Relaxed structures: R-3 MgTiO3(01-12) on Fd-3m MgAl2O4(111)

2 cells of MgTiO3(01-12) on 2 of MgAl2O4(111), with [01-1-1] along [1-10]; the film is strained by +4.7% and −2.1% in the plane and −0.5% along its normal. The learned potential PET-MAD placed the film on the substrate, for up to three pairs of terminations. DFT then relaxed up to 6 Å on each side of the interface, with the rest of the substrate held and the rest of the film rigid, and the same atoms of each slab alone.

The interface (32 Al, 36 Mg, 124 O and 20 Ti atoms), relaxed in r2SCAN+rVV10:
212
Lattice="-2.8502 4.9368 0 -8.5507 -4.9368 0 0 0 50.4" pbc="T T F"
Al -5.713 3.282 7.088
Mg -5.799 -3.348 7.467
Mg -2.748 1.707 7.542
O -4.177 -2.411 7.889
O -2.879 -0.136 7.87
O -4.407 2.514 7.877
O -9.865 -2.407 8.213
O -7.181 -2.414 8.168
O -8.531 -0.075 8.171
O -5.688 0.008 8.204
O -2.866 4.926 8.197
Al -7.168 -0.848 9.038
Al -8.509 -3.26 9.068
Al -9.927 -0.804 9.068
Al -4.369 -0.79 9.175
Al -1.313 -0.759 9.201
Al -5.72 1.55 9.177
O -2.849 -1.643 9.963
O -8.523 -1.63 10.147
O -4.382 0.762 10.247
O -7.317 -4.224 10.296
O -5.647 -1.461 10.308
O -1.308 0.702 10.302
O -6.938 0.78 10.31
O -2.896 3.453 10.303
Mg -5.743 -3.316 10.877
Mg -2.808 1.669 10.926
Al -8.542 -4.932 11.478
Al -5.72 -0.011 11.499
Mg -8.552 -1.647 12.04
Mg -2.849 -1.645 11.991
O -8.551 -3.468 12.72
O -10.129 -0.734 12.72
O -6.972 -0.734 12.72
O -4.429 -0.734 12.72
O -1.272 -0.734 12.72
O -5.7 1.469 12.72
O -5.7 -3.291 12.845
O -2.85 1.646 12.845
Al -7.126 -4.114 13.821
Al -5.7 -1.646 13.821
Al -7.126 0.823 13.821
Al -4.275 0.823 13.821
Al -1.425 0.823 13.821
Al -2.85 3.291 13.821
O -5.7 0 14.797
O 0 0 14.797
O -6.972 -2.557 14.922
O -4.429 -2.557 14.922
O -8.551 0.177 14.922
O -2.85 0.177 14.922
O -4.122 2.38 14.922
O -1.578 2.38 14.922
Mg -8.551 -1.646 15.567
Mg -2.85 -1.646 15.567
Al -5.7 -3.291 16.149
Al -2.85 1.646 16.149
Mg -5.7 0 16.73
Mg 0 0 16.73
O -6.972 -4.026 17.375
O -5.701 -1.823 17.375
O -7.279 0.911 17.375
O -4.122 0.911 17.375
O -1.578 0.911 17.375
O -2.85 3.114 17.375
O -8.551 -1.646 17.5
O -2.85 -1.646 17.5
Al -7.126 -2.468 18.476
Al -4.275 -2.468 18.476
Al -8.551 0 18.476
Al -2.85 0 18.476
Al -4.275 2.468 18.476
Al -1.425 2.468 18.476
O -5.7 -3.291 19.452
O -2.85 1.646 19.452
O -8.551 -3.114 19.577
O -9.823 -0.911 19.577
O -7.279 -0.911 19.577
O -4.122 -0.911 19.577
O -1.578 -0.911 19.577
O -5.7 1.822 19.577
Mg -5.691 0.008 20.237
Mg -0.001 -0.001 20.222
Al -8.569 -1.646 20.808
Al -5.701 3.273 20.791
Mg -5.711 -3.286 21.38
Mg -2.823 1.645 21.386
O -7.301 -2.377 22.025
O -2.855 -0.187 21.999
O -6.961 2.529 21.997
O -4.407 2.534 22.025
O -8.538 -4.921 22.148
O -9.82 -2.348 22.071
O -8.552 -0.159 22.09
O -5.658 0.047 22.183
Al -4.221 -0.865 23.129
Al -7.122 -0.838 23.09
Al -4.301 4.093 23.096
Al -8.57 -3.295 23.154
Al -9.995 -0.797 23.205
Al -5.689 1.667 23.165
O -5.696 -1.547 24.052
O -1.364 0.743 24.119
O -5.694 3.259 24.076
O -8.524 -1.658 24.226
O -2.883 3.511 24.2
O -7.393 -4.202 24.314
O -6.941 0.698 24.277
O -4.389 0.631 24.439
Mg -8.631 1.584 24.812
Mg -2.851 1.772 24.94
Al -5.739 -0.191 25.354
Ti -0.465 -0.055 25.714
Mg -8.127 -1.764 26.253
O -5.955 -1.71 26.458
O -8.236 0.503 26.502
O -1.953 0.872 26.462
O -3.835 3.237 26.519
O -5.635 0.824 27.039
O -8.022 -3.804 27.071
Mg -3.655 0.54 27.224
Ti -7.303 1.929 27.229
O -9.804 -1.433 27.321
O -3.577 -1.352 27.605
Ti -9.504 0.15 28.067
Mg -1.278 1.695 28.221
Ti -4.625 3.174 28.251
Mg -5.847 -0.881 28.358
O -5.374 -3.027 28.726
O -7.727 -0.864 28.728
O -3.347 1.722 28.737
O -1.169 -0.263 28.821
O -9.851 0.01 29.928
O -5.467 2.485 29.977
O -9.215 -2.833 30.149
O -4.934 -0.359 30.089
Ti -8.229 -1.294 30.425
Mg -4.586 -2.55 30.502
Ti -3.977 1.198 30.457
Mg -0.366 -0.041 30.556
O -6.66 -2.08 31.148
O -2.439 0.398 31.213
O -7.48 0.471 31.291
O -3.205 2.955 31.309
Ti -5.943 -0.32 31.985
Mg -9.487 0.911 31.97
Ti -1.667 2.148 31.985
Mg -5.212 3.379 31.97
O -9.205 -1.258 32.276
O -4.93 1.21 32.276
O -8.632 -4.175 32.371
O -4.356 -1.706 32.371
O -6.433 -0.785 33.721
O -2.158 1.684 33.721
O -8.712 1.233 33.815
O -4.436 3.702 33.815
Ti -4.849 -2.173 34.107
Mg -8.43 -0.935 34.122
Ti -0.574 0.295 34.107
Mg -4.154 1.534 34.122
O -10.446 -0.51 34.83
O -6.17 1.958 34.83
O -8.386 -2.866 34.937
O -4.111 -0.398 34.937
Mg -6.126 0.027 35.644
Mg -1.851 2.495 35.644
Ti -6.858 -3.672 35.659
Ti -2.582 -1.204 35.659
O -5.845 -2.142 35.95
O -8.121 -0.122 36.046
O -1.569 0.326 35.95
O -3.846 2.347 36.046
O -7.348 -4.137 37.395
O -3.072 -1.669 37.395
O -9.627 -2.119 37.489
O -5.351 0.35 37.489
Mg -5.069 -1.819 37.797
Ti -8.614 -0.588 37.781
Mg -0.794 0.65 37.797
Ti -4.339 1.88 37.781
O -7.085 -1.394 38.505
O -2.81 1.074 38.505
O -7.881 1.185 38.598
O -3.606 3.653 38.598
Mg -7.028 -3.334 39.299
Mg -2.753 -0.866 39.299
Ti -6.357 0.385 39.325
Ti -2.082 2.853 39.325
O -9.597 -0.566 39.627
O -5.322 1.902 39.627
O -9.013 -3.448 39.741
O -4.737 -0.98 39.741
O -6.88 -0.078 41.026
O -2.605 2.39 41.026
O -6.303 -2.93 41.127
O -2.028 -0.462 41.127
Ti -5.173 -1.367 41.505
Mg -8.838 -0.363 41.503
Ti -0.898 1.102 41.505
Mg -4.563 2.105 41.503
O -10.855 0.158 42.22
O -6.579 2.627 42.22
O -8.858 -2.218 42.374
O -4.582 0.251 42.374
Ti -6.971 -3.049 42.849
Ti -2.696 -0.58 42.849
Mg -6.618 0.629 42.938
Mg -2.342 3.098 42.938
O -6.329 -1.425 43.252
O -8.546 0.711 43.347
O -2.054 1.043 43.252
O -4.271 3.179 43.347

The strained slab of R-3 MgTiO3(01-12) alone (20 Mg, 60 O and 20 Ti atoms), relaxed in r2SCAN+rVV10:
100
Lattice="-2.8502 4.9368 0 -8.5507 -4.9368 0 0 0 30.24" pbc="T T F"
O -6.012 -1.607 6.655
O -8.236 0.516 6.738
O -1.737 0.862 6.655
O -3.96 2.985 6.738
Mg -7.946 -1.53 7.054
Mg -3.67 0.938 7.054
Ti -7.596 2.139 7.154
Ti -3.321 4.608 7.154
O -9.987 -1.159 7.618
O -5.712 1.309 7.618
O -7.988 -3.534 7.787
O -3.712 -1.066 7.787
Mg -5.729 -0.535 8.492
Ti -9.396 0.457 8.49
Mg -1.454 1.933 8.492
Ti -5.121 2.925 8.49
O -5.411 -2.922 8.877
O -1.136 -0.454 8.877
O -7.677 -0.829 8.971
O -3.402 1.639 8.971
O -9.829 0.068 10.255
O -5.554 2.536 10.255
O -9.245 -2.812 10.37
O -4.97 -0.343 10.369
Mg -4.683 -2.517 10.703
Ti -8.205 -1.297 10.672
Mg -0.408 -0.049 10.703
Ti -3.929 1.171 10.672
O -6.682 -2.099 11.399
O -2.407 0.369 11.399
O -7.489 0.469 11.512
O -3.213 2.937 11.512
Ti -5.948 -0.319 12.221
Mg -9.492 0.912 12.205
Ti -1.672 2.149 12.221
Mg -5.216 3.38 12.205
O -9.21 -1.257 12.511
O -4.935 1.211 12.511
O -8.636 -4.173 12.607
O -4.361 -1.705 12.607
O -6.438 -0.783 13.957
O -2.162 1.685 13.957
O -8.717 1.235 14.051
O -4.441 3.703 14.051
Ti -4.854 -2.172 14.342
Ti -0.578 0.297 14.342
Mg -8.434 -0.934 14.358
Mg -4.159 1.535 14.358
O -10.451 -0.509 15.066
O -6.175 1.959 15.066
O -8.391 -2.865 15.172
O -4.115 -0.397 15.172
Ti -6.862 -3.671 15.895
Ti -2.587 -1.203 15.895
Mg -6.131 0.028 15.88
Mg -1.856 2.496 15.88
O -5.85 -2.141 16.186
O -1.574 0.328 16.186
O -8.126 -0.12 16.281
O -3.851 2.348 16.281
O -7.353 -4.136 17.631
O -3.077 -1.667 17.631
O -9.632 -2.118 17.725
O -5.356 0.351 17.725
Mg -5.074 -1.817 18.032
Ti -8.619 -0.587 18.017
Mg -0.799 0.651 18.032
Ti -4.343 1.881 18.017
O -7.09 -1.393 18.74
O -2.815 1.076 18.74
O -7.886 1.186 18.834
O -3.611 3.654 18.834
Mg -7.033 -3.333 19.535
Mg -2.758 -0.865 19.535
Ti -6.362 0.386 19.561
Ti -2.087 2.854 19.561
O -9.602 -0.565 19.862
O -5.327 1.903 19.862
O -9.018 -3.447 19.977
O -4.742 -0.979 19.977
O -6.885 -0.077 21.262
O -2.61 2.392 21.262
O -6.308 -2.929 21.363
O -2.033 -0.461 21.363
Ti -5.178 -1.365 21.741
Mg -8.843 -0.362 21.739
Ti -0.902 1.103 21.741
Mg -4.568 2.106 21.739
O -10.86 0.159 22.456
O -6.584 2.628 22.456
O -8.863 -2.216 22.61
O -4.587 0.252 22.61
Ti -6.976 -3.048 23.084
Ti -2.701 -0.579 23.084
Mg -6.622 0.631 23.174
Mg -2.347 3.099 23.174
O -6.334 -1.424 23.488
O -2.059 1.044 23.488
O -8.551 0.712 23.583
O -4.276 3.181 23.583
